Relaxed structures: P63mc CdSe(10-10) on Fm-3m GeTe(111)

1 cell of CdSe(10-10) on 2 of GeTe(111), with [1-210] along [10-1]; the film is strained by +3.3% and −2.9% in the plane and +0.1% along its normal. The learned potential PET-MAD placed the film on the substrate, for up to three pairs of terminations. DFT then relaxed up to 6 Å on each side of the interface, with the rest of the substrate held and the rest of the film rigid, and the same atoms of each slab alone.

The interface (12 Cd, 14 Ge, 12 Se and 14 Te atoms), relaxed in r2SCAN+rVV10:
52
Lattice="4.2036 0 0 0 7.2808 0 0 0 60.48" pbc="T T F"
Ge 2.116 6.057 7.514
Te 2.106 1.146 8.905
Te 0.015 4.823 8.886
Ge 0.008 0.042 10.439
Ge 2.106 3.708 10.957
Te 0.004 2.41 12.422
Te 2.103 6.015 12.507
Ge 2.102 1.214 14.189
Ge 0 4.854 14.189
Te 0 0 15.905
Te 2.102 3.64 15.905
Ge 0 2.427 17.621
Ge 2.102 6.067 17.621
Te 2.102 1.214 19.337
Te 0 4.854 19.337
Ge 0 0 21.053
Ge 2.102 3.64 21.053
Te 0 2.427 22.769
Te 2.102 6.067 22.769
Ge 2.102 1.214 24.485
Ge 0 4.854 24.485
Te 2.101 3.633 26.177
Te 4.203 7.272 26.191
Ge 2.102 6.181 27.732
Ge 4.202 2.474 28.139
Te 2.101 1.169 29.592
Te 4.202 4.923 29.68
Ge 2.099 4.104 31.254
Cd 2.098 1.405 32.458
Se 2.097 5.959 32.951
Se 4.2 2.191 33.94
Cd 4.199 4.851 34.141
Cd 4.198 1.245 36.437
Se 4.198 5.858 36.561
Se 2.096 2.162 37.772
Cd 2.096 4.838 37.754
Cd 2.096 1.198 40.242
Se 2.097 5.804 40.224
Se 4.198 2.162 41.523
Cd 4.198 4.838 41.505
Cd 4.197 1.198 43.993
Se 4.199 5.804 43.975
Se 2.096 2.162 45.274
Cd 2.096 4.838 45.256
Cd 2.096 1.198 47.744
Se 2.097 5.804 47.726
Cd 4.2 4.795 48.955
Se 4.197 2.128 49.051
Se 4.197 5.716 51.458
Cd 4.202 1.186 51.571
Cd 2.095 4.295 52.095
Se 2.099 1.918 52.95

The strained slab of P63mc CdSe(10-10) alone (12 Cd and 12 Se atoms), relaxed in r2SCAN+rVV10:
24
Lattice="4.2036 0 0 0 7.2808 0 0 0 33.6" pbc="T T F"
Se 2.093 5.574 6.601
Cd 2.097 0.67 7.453
Cd 4.196 4.836 7.975
Se 4.196 2.084 8.091
Se 4.196 5.772 10.496
Cd 4.198 1.16 10.59
Se 2.095 2.168 11.821
Cd 2.095 4.845 11.803
Cd 2.094 1.205 14.291
Se 2.096 5.811 14.273
Se 4.196 2.168 15.572
Cd 4.197 4.845 15.554
Cd 4.196 1.205 18.042
Se 4.198 5.811 18.024
Se 2.095 2.168 19.323
Cd 2.095 4.845 19.305
Cd 2.094 1.205 21.793
Se 2.096 5.811 21.775
Cd 4.198 4.801 23.004
Se 4.196 2.134 23.101
Se 4.196 5.723 25.508
Cd 4.2 1.193 25.62
Cd 2.094 4.301 26.144
Se 2.098 1.924 26.999
